Relaxed structures from a DFT study of the reaction Si-O + HBr → Si-Br + H-O of one molecule with one Si-O bond in porous organosilicate glass (SiCOH) with two methyl groups to three Si (modelled as Si27C18O45H54)

They can include metastable forms, forms that only their symmetry keeps from distorting, and reference structures, such as a clean host or a free molecule. Many lattices were held, and may come from another functional. Learned potentials proposed many of the starting structures, and made any amorphous part.

A cell of the film after the reaction (1 Br, 18 C, 55 H, 45 O and 27 Si atoms), relaxed in r2SCAN+rVV10:
146
Lattice="12.8993 0.5674 -0.1927 0.5635 13.8189 0.6323 -0.2116 0.6282 13.1266" pbc="T T T"
H 8.155 2.75 0.243
Si 7.483 0.415 0.362
O 10.112 6.742 0.538
O 0.75 3.085 0.585
H 3.779 0.589 0.684
O 0.9 12.377 0.764
C 7.556 2.154 0.938
H 6.566 2.609 1.025
O 6.931 10.778 1.083
O 1.907 6.118 1.249
O 9.477 13.49 1.207
O 0.646 0.694 1.658
O 10.917 11.336 1.69
O 6.921 13.36 1.787
H 8.044 2.208 1.917
Si 0.379 2.257 1.913
O 12.338 6.682 1.949
H 4.215 11.861 1.927
Si 10.71 6.69 2.05
O 11.725 3.112 2.109
Si 10.546 12.833 2.221
Si 0.592 13.006 2.229
O 11.882 13.73 2.24
H 0.867 8.84 2.318
Si 6.627 11.83 2.284
Si 0.983 6.423 2.554
O 10.262 5.264 2.716
H 10.506 9.041 2.743
C 4.871 11.697 2.789
H 8.989 8.168 2.983
O 1.312 2.775 3.14
C 10.078 8.086 3.06
C 1.174 8.158 3.119
H 4.653 10.706 3.198
Si 11.047 3.988 3.306
H 2.21 8.383 3.387
H 2.336 11.7 3.381
O 7.64 11.46 3.503
C 1.282 11.931 3.546
H 0.732 10.984 3.572
H 4.632 12.443 3.554
O 1.431 5.382 3.728
O 9.937 12.762 3.715
H 7.108 2.882 3.821
H 0.546 8.359 3.993
H 5.545 2.104 4.121
O 10.011 3.071 4.128
H 10.33 7.932 4.114
Si 0.988 3.922 4.258
O 12.267 4.468 4.289
Si 8.63 12.223 4.547
H 1.18 12.404 4.527
H 12.5 1.374 4.615
C 6.479 2.427 4.591
H 11.819 13.987 4.861
C 11.609 0.861 4.995
O 7.811 13.5 5.131
H 2.145 0.54 5.256
H 6.232 3.207 5.32
Si 7.326 1.016 5.42
Si 10.282 2.069 5.403
H 9.695 10.217 5.45
O 1.756 3.596 5.626
O 8.89 1.322 5.723
H 3.699 1.134 5.871
C 9.175 11.082 5.873
C 2.659 0.926 6.142
H 8.319 10.721 6.45
H 12.472 14.109 6.512
H 9.857 11.587 6.565
O 10.658 2.995 6.679
Si 1.843 2.443 6.787
H 12.277 5.653 6.836
O 6.619 0.709 6.852
O 0.336 2.105 7.284
H 3.233 13.958 7.536
Si 11.883 3.379 7.668
C 12.079 5.203 7.813
H 7.95 3.391 7.911
O 2.666 3.086 8.029
H 0.969 10.269 8.13
H 11.171 5.664 8.217
Si 6.52 1.416 8.311
O 5.1 2.197 8.396
H 12.91 5.448 8.483
H 1.756 11.795 8.58
H 8.87 2.082 8.652
C 7.899 2.586 8.652
C 1.363 10.85 8.969
O 11.524 2.719 9.107
Br 11.348 12.932 9.059
Si 3.756 2.689 9.162
H 2.191 10.293 9.421
H 7.754 3.041 9.639
H 4.42 5.003 9.588
O 3.175 1.447 10.048
Si 12.963 11.732 10.039
O 7.094 14.03 10.038
C 4.099 4.162 10.21
H 9.39 5.953 10.195
O 12.318 10.335 10.555
Si 11.921 2.662 10.668
H 3.203 4.469 10.76
H 4.895 3.96 10.936
H 8.357 7.193 10.922
O -0.092 0.771 11.133
C 9.033 6.364 11.145
H 3.501 7.4 11.122
O -0.032 3.403 11.171
H 7.196 9.257 11.156
H 9.836 1.718 11.496
H 9.764 3.491 11.48
O 11.213 8.161 11.494
O 0.676 11.963 11.49
H 9.924 12.668 11.65
Si 6.853 13.649 11.574
C 10.403 2.632 11.706
H 8.454 5.588 11.655
Si 12.224 9.37 11.849
O 6.935 0.989 11.89
H 5.654 9.765 11.858
O 7.597 12.239 11.853
O 5.282 13.501 11.917
O 1.132 5.625 12.026
C 6.696 9.526 12.09
Si 3.944 14.426 12.06
Si 10.433 6.913 12.198
C 3.451 7.267 12.207
O 10.682 12.467 12.212
O 2.729 13.371 12.257
Si 0.048 4.476 12.373
O 11.488 5.692 12.416
O 0.792 8.234 12.395
Si 1.122 13.249 12.352
H 4.107 6.433 12.475
H 3.841 8.171 12.682
H 4.371 2.406 12.78
H 10.621 2.644 12.78
Si 1.734 6.957 12.764
H 6.711 8.654 12.751
C 3.493 1.757 12.863
H 2.606 2.399 12.904
Si 7.522 10.961 12.875
O 11.674 10.197 13.137
O 9.065 10.593 13.24
Si 10.513 11.31 13.34

A cell of the film after the gas was taken out (18 C, 54 H, 45 O and 27 Si atoms), relaxed in r2SCAN+rVV10:
144
Lattice="12.8993 0.5674 -0.1927 0.5635 13.8189 0.6323 -0.2116 0.6282 13.1266" pbc="T T T"
H 8.498 2.809 0.244
Si 7.726 0.502 0.374
O 0.84 2.947 0.522
O 10.403 6.85 0.508
H 3.998 0.783 0.787
C 7.871 2.242 0.94
O 1.029 12.352 0.91
H 6.895 2.735 1.001
O 9.713 13.536 1.131
O 2.253 6.106 1.231
O 7.52 10.919 1.319
O 11.15 11.365 1.513
H 4.541 11.816 1.468
O 0.791 0.665 1.809
Si 0.53 2.246 1.936
H 8.342 2.305 1.927
O 12.673 6.687 1.867
O 7.19 13.495 1.885
Si 11.047 6.775 1.998
O 11.896 3.129 2.176
H 1.19 8.864 2.239
Si 10.703 12.786 2.158
Si 6.834 11.968 2.355
Si 0.729 12.983 2.376
O 12.017 13.693 2.378
Si 1.306 6.445 2.512
C 5.015 11.754 2.453
O 10.545 5.376 2.674
H 10.947 9.134 2.708
H 4.763 10.784 2.895
C 1.486 8.19 3.05
C 10.508 8.188 3.035
H 9.418 8.292 3.01
O 1.516 2.857 3.074
H 4.585 12.536 3.088
H 6.435 1.607 3.256
Si 11.275 4.1 3.329
H 2.519 8.416 3.331
H 2.489 11.768 3.608
O 9.989 12.536 3.576
O 1.728 5.434 3.723
H 0.932 10.936 3.675
C 1.412 11.92 3.705
O 7.49 11.7 3.819
H 0.849 8.397 3.916
H 10.806 8.012 4.075
H 5.225 0.692 4.156
O 10.195 3.298 4.191
Si 1.235 3.981 4.225
C 6.014 1.446 4.252
O 12.519 4.584 4.273
H 5.547 2.38 4.579
Si 8.843 12.073 4.645
H 1.209 12.362 4.686
H 11.396 14.112 4.809
H 9.589 9.765 5.038
H 2.286 0.58 5.093
H 12.127 0.986 5.18
Si 7.298 0.898 5.449
Si 10.072 2.264 5.444
O 8.486 1.994 5.588
O 1.996 3.584 5.582
C 9.427 10.654 5.649
O 8.533 13.313 5.631
C 11.623 14.56 5.777
H 3.738 0.952 6.04
C 2.651 0.84 6.093
H 10.37 10.903 6.148
H 8.693 10.411 6.424
H 11.429 13.815 6.556
Si 1.871 2.389 6.7
O 10.581 3.007 6.796
O 6.651 0.709 6.924
H 12.159 5.659 6.894
O 0.291 2.137 6.982
H 2.997 13.826 7.401
Si 11.939 3.338 7.622
C 12.126 5.152 7.863
H 7.792 3.516 7.97
O 2.554 2.935 8.064
Si 6.499 1.453 8.355
O 5.037 2.159 8.379
H 11.286 5.565 8.432
H 12.529 12.544 8.443
H 0.148 4.814 8.601
H 8.805 2.265 8.689
C 7.803 2.705 8.703
H 10.826 12.376 8.92
O 11.836 2.548 9.044
Si 3.712 2.667 9.166
C 11.8 12.767 9.229
H 11.725 13.856 9.316
H 4.325 5.023 9.392
H 7.635 3.131 9.699
C 4.047 4.222 10.084
O 7.119 14.093 10.106
O 3.216 1.483 10.168
H 9.47 6.066 10.2
Si 12.072 2.685 10.638
H 3.161 4.544 10.64
O 12.556 10.407 10.67
H 4.87 4.096 10.797
Si 12.326 12.024 10.817
H 3.704 7.222 11.005
H 8.555 7.353 10.999
O 0.09 3.453 11.082
H 9.853 3.595 11.197
C 9.185 6.476 11.173
O 0.008 0.849 11.375
H 9.901 1.829 11.351
O 11.516 8.093 11.411
H 6.991 9.381 11.366
C 10.465 2.752 11.531
O 0.824 12.092 11.554
H 8.58 5.728 11.697
Si 6.957 13.729 11.656
Si 12.504 9.295 11.849
O 7.083 1.079 11.928
O 7.662 12.308 11.93
O 11.184 12.247 11.981
O 1.318 5.559 12.076
C 3.7 7.128 12.095
O 5.398 13.612 12.068
Si 10.653 6.936 12.174
Si 4.059 14.529 12.203
Si 0.19 4.44 12.357
O 11.636 5.662 12.421
H 4.348 6.289 12.367
O 1.078 8.175 12.366
C 6.754 9.646 12.401
H 5.694 9.916 12.438
H 4.131 8.039 12.517
Si 1.265 13.312 12.516
O 2.865 13.466 12.47
H 10.613 2.844 12.613
Si 2.004 6.886 12.739
H 4.544 2.553 12.798
C 3.664 1.917 12.951
H 2.787 2.567 13.015
H 6.91 8.763 13.029
O 9.341 10.634 13.03
Si 7.774 11.061 12.966
O 11.905 10.03 13.185
Si 10.822 11.246 13.212

A cell of the film with the gas or its products, at a minimum along the reaction's path (1 Br, 18 C, 55 H, 45 O and 27 Si atoms), relaxed in r2SCAN+rVV10:
146
Lattice="13.1147 -0.3886 -0.0922 -0.3884 13.3201 0.3641 -0.1153 0.3827 12.5071" pbc="T T T"
O 3.084 1.055 0.156
Br 7.104 8.874 0.257
O 9.371 12.54 0.294
H 11.847 9.682 0.414
C 10.84 10.108 0.374
Si 10.881 11.946 0.399
H 5.635 13.04 0.456
O 0.838 5.167 0.661
Si 2.061 11.107 0.659
H 11.449 3.04 1.042
H 6.471 3.105 0.988
H 8.104 3.8 0.956
Si 2.298 5.708 1.132
H 7.459 9.994 1.107
Si 7.991 12.783 1.1
O 1.657 9.667 1.248
H 10.277 9.722 1.232
Si 3.116 0.403 1.626
O 8.509 0.817 1.61
C 7.32 3.407 1.611
H 3.399 3.595 1.699
O 11.579 12.503 1.769
O 2.032 7.113 1.877
O 2.477 12.122 1.856
C 3.142 4.51 2.242
H 4.505 8.953 2.158
O 7.773 11.52 2.152
O 4.573 0.649 2.272
H 6.987 4.218 2.265
Si 2.111 8.624 2.414
O 2.007 1.109 2.562
Si 7.944 1.983 2.589
H 4.067 4.931 2.648
C 3.806 9.018 3.001
H 2.488 4.228 3.075
O 12.687 10.581 3.168
H 6.521 8.969 3.297
Si 11.856 11.968 3.264
H 3.873 10.031 3.414
Si 5.542 0.294 3.519
O 6.758 1.351 3.519
O 9.144 2.449 3.566
O 1.002 8.756 3.598
Si 7.134 11.345 3.663
O 5.685 12.093 3.681
O 13.064 -0.264 3.762
H 4.138 8.312 3.77
Si 1.199 1.134 3.958
O 10.467 11.693 4.035
H 11.27 6.267 4.128
H 8.067 9.166 4.134
C 7.045 9.555 4.054
O 0.643 2.618 4.282
Si 0.266 9.986 4.339
O 8.028 12.1 4.788
O 4.768 0.428 4.919
O 11.303 2.932 4.931
H 9.876 7.02 4.929
Si 9.899 2.124 4.967
H 2.871 6.27 5.048
H 6.549 9.397 5.017
O 10.247 0.542 5.092
C 10.838 6.525 5.1
O 2.156 0.689 5.175
O 12.256 8.996 5.233
O 1.366 10.852 5.157
Si 9.574 12.281 5.263
Si 12.849 2.843 5.41
H 10.653 5.586 5.631
O 0.215 4.757 5.743
Si 3.522 0.296 5.949
H 3.144 4.817 6.01
Si 11.972 7.616 6.046
C 2.784 5.851 6.057
H 2.579 8.475 6.213
H 8.629 3.723 6.334
H 7.908 2.107 6.388
C 8.857 2.654 6.39
O 0.305 7.294 6.419
Si 1.028 5.849 6.614
H 4.043 9.402 6.577
Si 2.026 10.798 6.644
H 3.445 6.409 6.725
H 9.754 10.305 6.712
H 12.744 0.796 6.794
C 9.937 11.379 6.82
O 3.015 12.075 6.809
C 2.997 9.248 6.861
C -0.094 2.232 7.044
H 10.994 11.499 7.088
H 3.783 2.435 7.151
H 9.358 2.462 7.345
C 3.797 1.372 7.411
H 0.934 2.252 7.42
O 11.306 8.04 7.466
H 12.379 2.25 7.742
O 0.781 10.912 7.691
H 9.333 11.755 7.653
H 4.768 1.154 7.87
H 2.962 8.872 7.889
H 3.022 1.194 8.164
O 0.943 5.456 8.196
H 4.782 10.24 8.879
H 4.766 7.302 9.059
Si 11.588 8.021 9.067
Si 0.516 10.795 9.279
O 12.379 6.651 9.429
O 12.516 9.287 9.487
H 4.656 11.874 9.536
H 2.581 3.602 9.615
H 4.533 5.626 9.577
Si 0.584 6.124 9.628
H 9.352 7.236 9.637
H 9.45 8.998 9.771
C 4.731 10.816 9.807
O -0.023 12.22 9.831
C 4.651 6.653 9.935
C 9.989 8.065 9.964
O 1.909 10.421 9.993
H 3.961 2.585 10.081
O 1.827 7.039 10.117
H 5.666 10.662 10.354
C 3.128 3.18 10.465
H 5.58 6.71 10.512
O 0.281 4.914 10.644
O 1.253 1.04 10.668
Si 3.294 10.309 10.832
Si 3.217 7.207 10.952
H 10.133 7.976 11.045
H 3.543 4.005 11.053
Si -0.003 13.014 11.238
O 3.415 8.771 11.342
H 6.997 0.755 11.361
Si 2.038 2.172 11.542
O 11.604 12.941 11.64
H 11.007 2.967 11.87
H 6.362 12.327 11.864
H 10.228 10.134 11.974
O 3.184 11.296 12.132
Si 0.081 4.426 12.188
O 0.94 3.054 12.343
O 3.12 6.338 12.321
H 10.845 4.663 12.378
O 0.67 12.087 12.383
C 6.464 13.254 12.435
C 11.432 3.748 12.508

A cell of the film with the gas or its products, at a minimum along the reaction's path (1 Br, 18 C, 55 H, 45 O and 27 Si atoms), relaxed in r2SCAN+rVV10:
146
Lattice="13.1147 -0.3886 -0.0922 -0.3884 13.3201 0.3641 -0.1153 0.3827 12.5071" pbc="T T T"
O 3.252 0.924 0.112
Si 8.484 -0.103 0.405
O 0.881 5.016 0.464
Si 1.974 10.99 0.544
H 9.695 10.235 0.664
H 11.577 2.716 0.833
O 8.073 1.373 0.967
Si 2.292 5.62 0.997
O 1.577 9.539 1.101
Si 3.208 0.213 1.556
H 3.433 3.532 1.586
O 11.613 12.527 1.608
H 6.238 3.708 1.668
H 7.882 4.366 1.679
O 1.941 6.997 1.765
O 2.354 11.986 1.763
O 8.138 12.14 1.991
C 3.15 4.445 2.121
O 4.689 0.233 2.186
C 7.178 3.733 2.229
H 4.373 8.96 2.226
Si 1.964 8.51 2.303
Si 7.857 2.038 2.431
O 2.174 1.008 2.51
H 4.059 4.889 2.541
H 8.894 12.086 2.6
H 2.491 4.152 2.944
C 3.61 8.94 3.012
O 12.457 10.503 3.081
Si 11.8 11.982 3.106
O 9.291 2.055 3.201
H 6.982 4.204 3.197
O 6.859 1.124 3.349
O 0.76 8.642 3.391
Si 5.631 0.1 3.492
Br 7.462 9.262 3.48
H 3.598 9.93 3.48
Si 1.272 1.033 3.848
H 3.937 8.209 3.759
O 10.337 11.927 3.822
O 5.744 11.885 3.993
O 0.717 2.523 4.129
H 11.098 6.037 4.134
O -0.382 13.361 4.062
Si 0.075 9.864 4.19
O 11.333 2.794 4.641
Si 9.895 2.052 4.708
O 4.799 0.497 4.823
Si 6.825 10.961 4.773
H 2.816 6.248 4.861
H 9.739 6.884 4.906
O 1.228 10.676 4.987
O 2.157 0.577 5.114
C 10.689 6.372 5.092
O 12.091 8.864 5.107
O 10.153 0.525 5.209
Si 12.852 2.745 5.203
O 8.112 11.856 5.156
Si 9.678 12.256 5.296
O 0.182 4.671 5.526
H 8.564 3.928 5.584
H 10.492 5.478 5.693
Si 3.557 0.147 5.811
H 3.118 4.781 5.793
H 7.789 2.369 5.913
C 8.752 2.892 5.883
C 2.737 5.806 5.86
Si 11.871 7.485 5.946
H 3.118 8.599 6.023
H 5.281 9.551 6.038
O 0.225 7.188 6.236
C 6.096 10.231 6.293
Si 0.981 5.758 6.413
Si 1.954 10.717 6.44
O 3.117 11.853 6.397
H 3.381 6.363 6.544
H 12.743 0.718 6.622
H 10.341 10.275 6.591
C 10.502 11.354 6.661
H 11.585 11.521 6.657
C 12.98 1.777 6.769
H 6.856 9.671 6.847
H 9.162 2.902 6.898
C 2.727 9.113 6.904
H 5.693 11.02 6.936
H 3.788 2.105 7.271
H 0.876 2.227 7.28
C 3.774 1.019 7.411
O 11.303 7.924 7.406
H 1.998 8.452 7.379
H 12.291 2.175 7.522
O 0.792 11.134 7.509
H 3.549 9.274 7.605
H 10.117 11.706 7.624
H 4.72 0.734 7.883
O 0.9 5.338 7.987
H 2.961 0.777 8.105
H 4.874 7.28 9.005
Si 11.725 7.963 8.975
H 5.054 10.066 9.012
Si 0.581 10.862 9.087
O 12.741 9.205 9.243
O 12.483 6.575 9.341
Si 0.638 5.97 9.455
H 2.86 3.496 9.564
H 4.795 5.636 9.649
H 4.927 11.733 9.595
H 9.649 9.022 9.725
O 2.036 10.595 9.731
O -0.087 12.193 9.726
H 9.557 7.259 9.838
C 4.784 6.694 9.927
O 1.945 6.808 9.902
C 4.886 10.682 9.899
H 4.221 2.444 10.006
C 10.21 8.123 9.998
C 3.398 3.044 10.405
O 0.338 4.742 10.449
O 1.562 0.869 10.533
H 5.669 6.892 10.539
H 5.712 10.5 10.592
Si 3.29 10.287 10.714
Si 3.239 7.143 10.825
H 7.01 0.461 10.88
H 3.825 3.85 11.013
H 10.447 8.179 11.063
Si 0.09 13.008 11.11
O 3.237 8.731 11.164
Si 2.272 2.03 11.44
H 9.871 10.796 11.432
O 11.788 13.222 11.503
H 11.133 2.727 11.644
H 7.048 12.098 11.595
Si 0.18 4.237 11.996
O 3.124 11.223 12.043
C 6.735 13.045 12.046
O 9.856 0.379 12.231
O 1.119 2.915 12.153
H 10.943 4.387 12.241
O 3.141 6.32 12.221
C 11.552 3.481 12.317
O 0.59 11.97 12.252
C 10.309 10.949 12.424
H 11.197 10.312 12.505
H 5.756 12.892 12.512
Si 10.76 12.718 12.667

A cell of the film after the reaction (1 Br, 18 C, 55 H, 45 O and 27 Si atoms), relaxed in r2SCAN+rVV10:
146
Lattice="13.1147 -0.3886 -0.0922 -0.3884 13.3201 0.3641 -0.1153 0.3827 12.5071" pbc="T T T"
Si 8.294 -0.239 -0.037
O 3.261 0.947 0.227
O 7.287 11.574 0.274
Si 10.87 12.209 0.279
O 0.904 5.106 0.467
Si 2.068 11.005 0.641
H 11.588 2.835 0.782
H 7.985 3.474 0.778
H 6.315 2.917 1.006
Si 2.328 5.656 1.035
H 9.936 10.047 0.957
H 7.275 11.04 1.081
O 1.688 9.544 1.183
O 8.043 0.39 1.443
C 7.255 3.14 1.523
H 3.466 3.54 1.525
Si 3.21 0.242 1.674
O 11.534 12.542 1.734
O 1.994 7 1.866
O 2.46 11.989 1.868
C 3.165 4.419 2.106
H 7.074 3.973 2.21
O 4.662 0.365 2.357
Si 7.871 1.662 2.429
Si 2.006 8.515 2.401
H 4.417 8.921 2.397
O 2.11 0.986 2.593
H 4.064 4.842 2.568
H 2.494 4.074 2.9
Br 7.571 9.605 3.087
O 9.274 1.991 3.174
C 3.635 8.916 3.164
O 12.514 10.549 3.159
Si 11.761 11.986 3.226
O 0.766 8.661 3.446
O 6.814 1.207 3.594
H 3.628 9.906 3.634
Si 5.588 0.165 3.664
Si 1.238 1.028 3.95
H 3.92 8.173 3.916
O 10.348 11.828 3.993
O 5.726 11.949 4.049
O 12.659 13.025 4.077
O 0.759 2.54 4.268
H 10.949 6.066 4.326
Si 0.084 9.876 4.262
O 11.327 2.741 4.596
Si 9.872 2.031 4.687
H 2.64 6.195 4.673
Si 6.828 10.968 4.713
O 4.764 0.475 5.015
O 12.068 8.876 5.144
O 1.241 10.637 5.105
O 2.118 0.508 5.196
H 9.659 6.951 5.168
O 10.083 0.521 5.252
Si 12.8 2.731 5.274
C 10.611 6.427 5.302
O 8.069 11.821 5.268
Si 9.64 12.238 5.403
H 8.564 3.967 5.452
H 3.015 4.742 5.599
H 5.334 9.26 5.641
O 0.064 4.665 5.66
C 2.656 5.774 5.683
C 8.75 2.953 5.821
H 7.787 2.44 5.903
H 10.439 5.55 5.934
Si 3.492 0.114 5.959
Si 11.869 7.537 6.048
C 6.101 9.928 6.038
H 3.115 8.552 6.115
H 3.373 6.331 6.291
O 0.213 7.203 6.272
Si 0.968 5.77 6.417
H 6.875 9.326 6.525
Si 1.948 10.66 6.567
O 3.088 11.822 6.558
H 12.667 0.682 6.66
C 12.852 1.747 6.834
H 9.182 3.032 6.824
H 10.268 10.321 6.806
H 5.633 10.578 6.786
C 10.414 11.404 6.843
H 11.496 11.579 6.868
C 2.767 9.071 7.012
H 3.605 2.096 7.392
H 0.713 2.231 7.414
H 12.097 2.104 7.544
O 11.396 8.038 7.521
H 2.086 8.402 7.543
C 3.634 1.013 7.551
O 0.766 11.037 7.629
H 3.63 9.26 7.656
H 9.992 11.783 7.78
H 4.58 0.777 8.048
O 1.062 5.412 8.007
H 2.817 0.75 8.233
H 4.953 7.234 9.049
Si 11.793 7.965 9.096
H 5.282 10.113 9.21
Si 0.626 10.836 9.227
O 12.561 6.56 9.363
H 4.833 11.811 9.439
Si 0.758 6.013 9.479
O -0.327 9.584 9.564
H 2.911 3.483 9.658
H 4.808 5.602 9.712
O 2.106 10.594 9.818
O -0.014 12.19 9.843
H 9.634 7.164 9.898
H 9.689 8.932 9.887
C 4.848 6.663 9.978
O 2.018 6.904 9.961
C 4.957 10.851 9.95
H 4.251 2.404 10.1
C 10.267 8.031 10.112
H 7.476 0.645 10.178
C 3.442 3.023 10.498
O 0.494 4.759 10.455
H 5.747 6.83 10.579
O 1.536 0.903 10.664
H 5.752 10.964 10.695
Si 3.396 10.348 10.776
Si 3.332 7.195 10.877
H 7.773 2.139 11.079
H 3.888 3.824 11.099
C 7.355 1.13 11.152
H 10.497 8.031 11.181
O 3.417 8.782 11.2
Si 0.116 12.996 11.24
H 6.283 1.212 11.359
Si 2.291 2.051 11.547
H 11.243 2.734 11.602
O 11.784 13.129 11.631
H 9.936 10.545 11.705
Si 0.249 4.301 12.005
H 10.975 4.425 12.089
O 3.198 11.258 12.118
O 9.788 0.132 12.221
O 1.17 2.982 12.252
C 11.601 3.541 12.25
O 3.192 6.391 12.282
O 0.666 11.985 12.38
C 10.451 10.782 12.64
H 11.393 10.224 12.675

A cell of the film after the gas was taken out (18 C, 54 H, 45 O and 27 Si atoms), relaxed in r2SCAN+rVV10:
144
Lattice="13.1147 -0.3886 -0.0922 -0.3884 13.3201 0.3641 -0.1153 0.3827 12.5071" pbc="T T T"
O 9.88 -0.26 -0.019
C 11.555 3.22 0.038
O 3.146 1.04 0.186
H 11.463 9.815 0.427
C 10.53 10.387 0.367
Si 10.862 12.198 0.456
Si 8.394 -0.227 0.638
O 0.818 5.072 0.684
Si 2.071 11.073 0.706
O 8.074 1.289 1.135
H 11.481 2.871 1.074
Si 2.253 5.662 1.165
H 9.886 10.071 1.196
O 1.693 9.636 1.311
H 8.011 4.354 1.512
H 6.337 3.775 1.596
Si 3.156 0.38 1.653
H 3.407 3.583 1.751
O 1.938 7.064 1.903
O 2.511 12.1 1.883
O 11.618 12.566 1.856
C 7.289 3.816 2.135
O 4.599 0.629 2.319
C 3.125 4.496 2.287
H 4.502 8.718 2.29
O 8.015 12.096 2.293
Si 7.89 2.123 2.516
Si 2.079 8.561 2.47
H 6.779 9.314 2.489
O 2.025 1.08 2.569
H 4.038 4.943 2.695
H 2.476 4.202 3.119
H 7.136 4.393 3.052
C 3.78 8.871 3.099
O 12.681 10.584 3.214
O 9.306 2.155 3.312
Si 11.876 11.989 3.337
C 7.229 9.63 3.434
Si 5.611 0.287 3.533
O 6.829 1.342 3.487
H 8.256 9.248 3.464
H 3.899 9.897 3.465
O 0.956 8.73 3.636
Si 7.269 11.459 3.592
O 5.765 12.091 3.696
H 4.04 8.185 3.913
Si 1.264 1.115 3.991
H 11.28 6.334 4.049
O 10.496 11.719 4.119
O 0.727 2.605 4.323
H 6.67 9.165 4.251
O -0.389 13.436 4.305
Si 0.26 9.981 4.38
Si 9.894 2.046 4.825
O 11.325 2.808 4.821
H 9.87 7.058 4.85
O 4.879 0.434 4.957
H 2.788 6.195 5.039
C 10.825 6.55 5.021
O 8.051 11.891 4.952
O 10.15 0.494 5.227
O 2.258 0.669 5.175
O 1.387 10.832 5.176
O 12.263 9.006 5.301
Si 12.837 2.773 5.403
Si 9.589 12.217 5.38
H 10.626 5.59 5.508
H 8.572 3.879 5.798
O 0.128 4.7 5.795
Si 3.616 0.267 5.96
H 7.774 2.313 6.027
C 8.743 2.824 6.036
H 3.078 4.751 6.012
Si 11.942 7.591 6.04
C 2.717 5.785 6.053
H 2.464 8.437 6.32
O 0.257 7.243 6.426
Si 0.969 5.795 6.635
H 3.984 9.293 6.627
H 12.739 0.697 6.743
H 3.385 6.352 6.706
Si 2.05 10.803 6.662
H 9.93 10.263 6.827
O 3.107 12.029 6.774
C 12.968 1.751 6.934
C 2.936 9.209 6.931
C 10.06 11.345 6.926
H 9.147 2.77 7.052
H 3.862 2.38 7.202
H 11.115 11.527 7.16
C 3.852 1.314 7.449
H 0.862 2.192 7.449
O 11.241 7.957 7.461
H 12.275 2.113 7.702
O 0.82 11.026 7.711
H 9.46 11.694 7.773
H 4.802 1.075 7.938
H 2.897 8.874 7.972
H 3.047 1.137 8.171
O 0.91 5.431 8.224
H 4.784 10.192 8.915
H 4.702 7.273 9.087
Si 11.575 7.993 9.053
Si 0.519 10.801 9.281
O 12.562 9.235 9.391
O 12.322 6.608 9.451
H 2.613 3.579 9.639
H 4.426 5.593 9.563
H 4.718 11.815 9.608
Si 0.53 6.084 9.658
H 9.491 9.076 9.736
H 9.339 7.312 9.766
C 4.575 6.605 9.947
C 4.743 10.749 9.855
O -0.084 12.166 9.91
C 10.008 8.147 9.995
O 1.907 10.425 10.006
H 4.013 2.577 10.076
O 1.758 7.008 10.169
H 5.667 10.552 10.406
C 3.175 3.155 10.477
H 5.508 6.619 10.518
O 1.383 0.947 10.672
O 0.231 4.865 10.664
Si 3.278 10.277 10.857
H 7.013 0.294 11.048
Si 3.16 7.171 10.983
H 3.584 3.978 11.072
H 10.196 8.148 11.073
Si 0.035 12.992 11.295
O 3.373 8.737 11.365
Si 2.104 2.121 11.548
O 11.69 13.065 11.719
H 11.019 2.823 11.902
H 9.913 10.511 11.937
H 6.857 11.936 11.92
Si 0.07 4.333 12.199
O 3.179 11.26 12.159
O 0.962 2.978 12.31
C 6.633 12.945 12.278
H 10.824 4.502 12.445
O 3.08 6.316 12.361
O 0.661 12.037 12.446
H 5.626 12.934 12.708
